Relaxed point defects in Y2Ge2O7 (Fd-3m)

Each is one defect in a periodic cell, named by the atoms that it adds and removes. Nearby atoms may have rearranged, and its site needn't be the most stable one. Unless it was free, the lattice is the bulk crystal's, which may come from another functional.

P in place of one Ge atom (Ge15O56PY16, charge +1), loosely relaxed in r2SCAN:
88
Lattice="0 9.9148 0 -9.9148 0 0 0 0 9.9148" pbc="T T T"
Y -9.913 0.002 0.001
Ge -4.958 0 -0.001
Ge -2.481 2.482 -0.001
Y -4.957 4.958 0
Ge -7.433 7.434 -0.001
Y -2.478 7.438 0.012
O -1.253 3.725 0.755
O -6.19 8.662 0.755
O -8.675 1.239 1.237
O -5.722 1.237 1.237
O -1.725 1.241 1.24
O -8.678 4.194 1.237
O -3.72 6.196 1.246
O -8.674 8.19 1.24
O -3.719 3.256 1.274
O -6.659 6.196 1.274
O -0.755 6.19 1.253
O -3.725 9.16 1.253
O -6.202 3.713 1.715
O -1.241 8.674 1.723
Ge -2.482 0 2.481
Ge -4.98 2.484 2.484
Y -0.007 2.471 2.47
Ge -7.432 4.935 2.483
Y -2.476 4.959 2.468
Y -4.956 7.44 2.469
Ge 0 7.434 2.481
Y -7.442 9.907 2.472
O -3.719 1.274 3.255
O -8.64 6.196 3.256
O -1.253 0.756 3.723
O -6.202 1.714 3.712
O -8.201 3.713 3.712
O -1.248 3.717 3.717
O -1.275 6.657 3.717
O -3.258 8.639 3.717
O -9.159 8.662 3.723
O -6.195 8.668 3.717
O -4.289 3.807 3.807
O -6.106 5.626 3.807
O -8.678 1.237 4.192
O -3.808 6.106 4.286
Ge -7.431 2.484 4.934
Y -4.955 0.002 4.959
Ge -0.001 0 4.956
Y -2.477 2.47 4.959
Y -9.913 4.959 4.958
P -4.957 4.96 4.958
Y -7.444 7.444 4.958
Ge -2.483 7.431 4.979
O -6.108 3.809 5.625
O -1.238 8.678 5.722
O -3.809 4.287 6.106
O -5.627 6.108 6.107
O -3.72 1.248 6.197
O -6.659 1.275 6.196
O -0.755 1.253 6.19
O -8.641 3.257 6.195
O -8.667 6.197 6.196
O -1.715 6.202 6.201
O -3.713 8.199 6.201
O -8.662 9.16 6.19
O -1.276 3.719 6.656
O -6.196 8.64 6.657
Ge -7.433 0 7.433
Y -2.477 0.012 7.437
Y -4.957 2.471 7.441
Ge 0 2.482 7.433
Y -7.44 4.956 7.441
Ge -2.484 4.98 7.431
Y -9.904 7.44 7.439
Ge -4.935 7.432 7.431
O -8.674 1.241 8.189
O -3.713 6.202 8.198
O -3.257 3.719 8.638
O -6.196 6.658 8.639
O -6.19 0.756 8.661
O -1.241 1.724 8.673
O -9.16 3.725 8.66
O -6.195 3.717 8.667
O -1.237 5.723 8.676
O -8.191 8.674 8.673
O -4.192 8.678 8.677
O -1.24 8.677 8.677
O -3.725 1.254 9.159
O -8.662 6.191 9.158
Y -7.441 2.475 9.904
Ge 0 4.957 9.913

P in place of one Ge atom (Ge15O56PY16, charge -1), loosely relaxed in r2SCAN:
88
Lattice="0 9.9148 0 -9.9148 0 0 0 0 9.9148" pbc="T T T"
Ge -4.959 0.002 0
Y -0.003 0.007 0.006
Ge -2.474 2.493 0.028
Ge -0.007 4.964 -0.001
Ge -7.431 7.449 0.028
O -1.216 3.714 0.777
O -6.21 8.708 0.776
O -8.675 1.247 1.246
O -5.72 1.237 1.237
O -1.711 1.242 1.24
O -8.687 4.203 1.236
O -3.727 6.198 1.169
O -0.757 6.207 1.246
O -8.682 8.213 1.24
O -3.716 9.165 1.247
O -3.708 3.249 1.295
O -6.675 6.215 1.294
O -6.221 3.703 1.698
O -1.247 8.677 1.727
Ge -2.474 0.029 2.492
Ge -4.974 2.46 2.46
Y -0.019 2.487 2.486
Ge -7.464 4.949 2.459
Y -2.477 5.018 2.482
Y -4.905 7.448 2.483
Ge -9.895 7.45 2.491
Y -7.436 9.905 2.486
O -3.708 1.295 3.248
O -8.629 6.215 3.247
O -1.217 0.777 3.712
O -6.221 1.699 3.702
O -8.225 3.702 3.701
O -4.339 3.745 3.746
O -1.284 3.718 3.718
O -6.179 5.585 3.746
O -6.207 8.638 3.718
O -9.146 8.707 3.712
O -1.122 6.702 3.766
O -3.221 8.802 3.766
O -3.563 6.362 3.866
O -8.687 1.236 4.202
P -5.102 4.823 4.821
Ge -7.464 2.46 4.948
Ge -2.49 7.433 4.914
Ge -0.008 0 4.963
Y -2.476 2.482 5.016
Y -0.019 4.955 4.955
Y -7.443 7.444 5.016
Y -4.971 9.904 4.953
O -6.181 3.745 5.587
O -1.25 8.673 5.734
O -3.727 1.17 6.196
O -0.758 1.247 6.207
O -6.675 1.294 6.214
O -8.63 3.248 6.214
O -8.753 6.197 6.195
O -1.774 6.165 6.164
O -3.758 8.151 6.164
O -8.676 9.165 6.207
O -3.561 3.867 6.361
O -6.056 6.364 6.361
O -1.12 3.768 6.702
O -6.155 8.804 6.703
Ge -7.431 0.029 7.448
Ge -9.895 2.492 7.449
Y -4.905 2.484 7.445
Ge -2.49 4.915 7.432
Y -7.442 5.018 7.442
Ge -5.008 7.434 7.433
Y -0.026 7.434 7.433
Y -2.487 9.893 7.435
O -3.759 6.165 8.148
O -8.683 1.241 8.212
O -6.206 3.719 8.637
O -6.21 0.778 8.707
O -1.247 1.728 8.676
O -9.145 3.714 8.706
O -1.249 5.734 8.672
O -8.195 8.676 8.675
O -4.189 8.674 8.673
O -1.236 8.685 8.685
O -3.221 3.768 8.803
O -6.155 6.703 8.802
O -3.716 1.248 9.164
O -8.675 6.207 9.164
Y -7.437 2.487 9.904
Y -4.969 4.955 9.904
Y -2.487 7.435 9.892
